Relaxed structures: Ag2YTe2F

In Ag2YTe2F, every Ag atom was replaced by Li or K. Each began in the structure of Ag2YTe2F, and the atoms and the lattice relaxed within its symmetry.

Ag2YTe2F (Cmmm), unstable to distortion according to a learned potential, relaxed in BLYP (SIESTA):
{"group": "Cmmm", "cell": {"a": 8.27, "b": 9.321, "c": 4.376}, "sites": [["Ag", "4j", 0, 0.1622, 0.5], ["F", "2c", 0, 0.5, 0.5], ["Te", "4e", 0.25, 0.25, 0], ["Y", "2b", 0, 0.5, 0]]}

Li2YTe2F (Cmmm), unstable to distortion according to a learned potential, relaxed in BLYP (SIESTA):
{"group": "Cmmm", "cell": {"a": 8.128, "b": 9.461, "c": 4.434}, "sites": [["F", "2c", 0, 0.5, 0.5], ["Li", "4j", 0, 0.2073, 0.5], ["Te", "4e", 0.25, 0.25, 0], ["Y", "2b", 0, 0.5, 0]]}

K2YTe2F (Cmmm), unstable to distortion according to a learned potential, relaxed in BLYP (SIESTA):
{"group": "Cmmm", "cell": {"a": 8.847, "b": 9.313, "c": 4.863}, "sites": [["F", "2c", 0, 0.5, 0.5], ["K", "4j", 0, 0.1745, 0.5], ["Te", "4e", 0.25, 0.25, 0], ["Y", "2b", 0, 0.5, 0]]}

K2YTe2F (Cmmm), held on the lattice of Ag2YTe2F, relaxed in PBEsol (VASP):
{"group": "Cmmm", "cell": {"a": 7.831, "b": 9.103, "c": 4.221}, "sites": [["F", "2c", 0, 0.5, 0.5], ["K", "4j", 0, 0.1479, 0.5], ["Te", "4e", 0.25, 0.25, 0], ["Y", "2b", 0, 0.5, 0]]}

K2YTe2F (Cmmm), held on the lattice of Ag2YTe2F, relaxed in BLYP (SIESTA):
{"group": "Cmmm", "cell": {"a": 8.269, "b": 9.321, "c": 4.376}, "sites": [["F", "2c", 0, 0.5, 0.5], ["K", "4j", 0, 0.1518, 0.5], ["Te", "4e", 0.25, 0.25, 0], ["Y", "2b", 0, 0.5, 0]]}
